Relaxed point defects in RbGaSe2 (C2/c)

Each is one defect in a periodic cell, named by the atoms that it adds and removes. Nearby atoms may have rearranged, and its site needn't be the most stable one. Unless it was free, the lattice is the bulk crystal's, which may come from another functional.

As in place of one Se atom (AsGa16Rb16Se31, charge +1), loosely relaxed in r2SCAN:
64
Lattice="0 -11.0324 0 -11.0333 0 -0.0039 2.7698 0 -15.9258" pbc="T T T"
Se -3.129 -2.051 -14.813
Se 2.123 -7.719 -14.68
Se -0.68 -4.91 -14.689
Rb 1.746 -2.308 -14.379
As -6.573 -11.02 -14.315
Rb -3.295 -7.434 -14.283
Rb -6.235 -4.858 -14.267
Rb -0.502 -10.273 -14.208
Ga -4.422 -0.617 -13.452
Ga 0.759 -6.291 -13.263
Ga -1.95 -3.434 -13.23
Ga -7.601 -9.079 -13.106
Se -6.418 -1.738 -12.462
Se -3.311 -10.165 -12.029
Se -8.937 -4.76 -12.01
Se -3.485 -4.811 -11.975
Se -6.071 -7.613 -11.934
Se -0.762 -7.528 -11.89
Se -0.571 -2.118 -11.788
Se 1.98 -10.414 -11.743
Ga -7.572 -6.213 -10.697
Ga -4.7 -3.394 -10.573
Ga -2.026 -0.609 -10.636
Ga 0.687 -8.862 -10.519
Rb -6.217 -10.317 -9.682
Rb -3.408 -7.595 -9.587
Rb -0.545 -4.926 -9.609
Rb -8.933 -2.037 -9.597
Se -6.352 -4.545 -9.317
Se -3.647 -1.789 -9.22
Se -0.774 -10.235 -9.114
Se -8.916 -7.478 -9.115
Se -4.846 -8.952 -6.784
Se 0.699 -3.449 -6.785
Se -2.094 -6.179 -6.727
Se -7.557 -0.712 -6.731
Rb 0.726 -8.976 -6.276
Rb -4.813 -3.457 -6.298
Rb -7.546 -6.205 -6.222
Rb -2.057 -0.695 -6.217
Ga -6.187 -10.331 -5.293
Ga -3.47 -7.61 -5.297
Ga -0.659 -4.81 -5.297
Ga -8.967 -2.102 -5.3
Se -7.667 -8.985 -3.969
Se -1.998 -8.974 -3.986
Se 0.695 -6.306 -3.997
Se -4.828 -6.146 -3.965
Se -7.496 -3.48 -3.991
Se -2.137 -3.447 -3.99
Se -4.82 -0.781 -3.992
Se -10.329 -0.618 -3.999
Ga -3.475 -10.337 -2.673
Ga -6.191 -7.626 -2.661
Ga -8.98 -4.838 -2.683
Ga -0.661 -2.087 -2.685
Rb -10.371 -9.024 -1.699
Rb -2.035 -6.227 -1.731
Rb -4.784 -3.493 -1.75
Rb -7.591 -0.765 -1.732
Se -2.039 -0.67 -1.251
Se -4.85 -9.005 -1.169
Se -7.612 -6.251 -1.223
Se -10.327 -3.453 -1.209
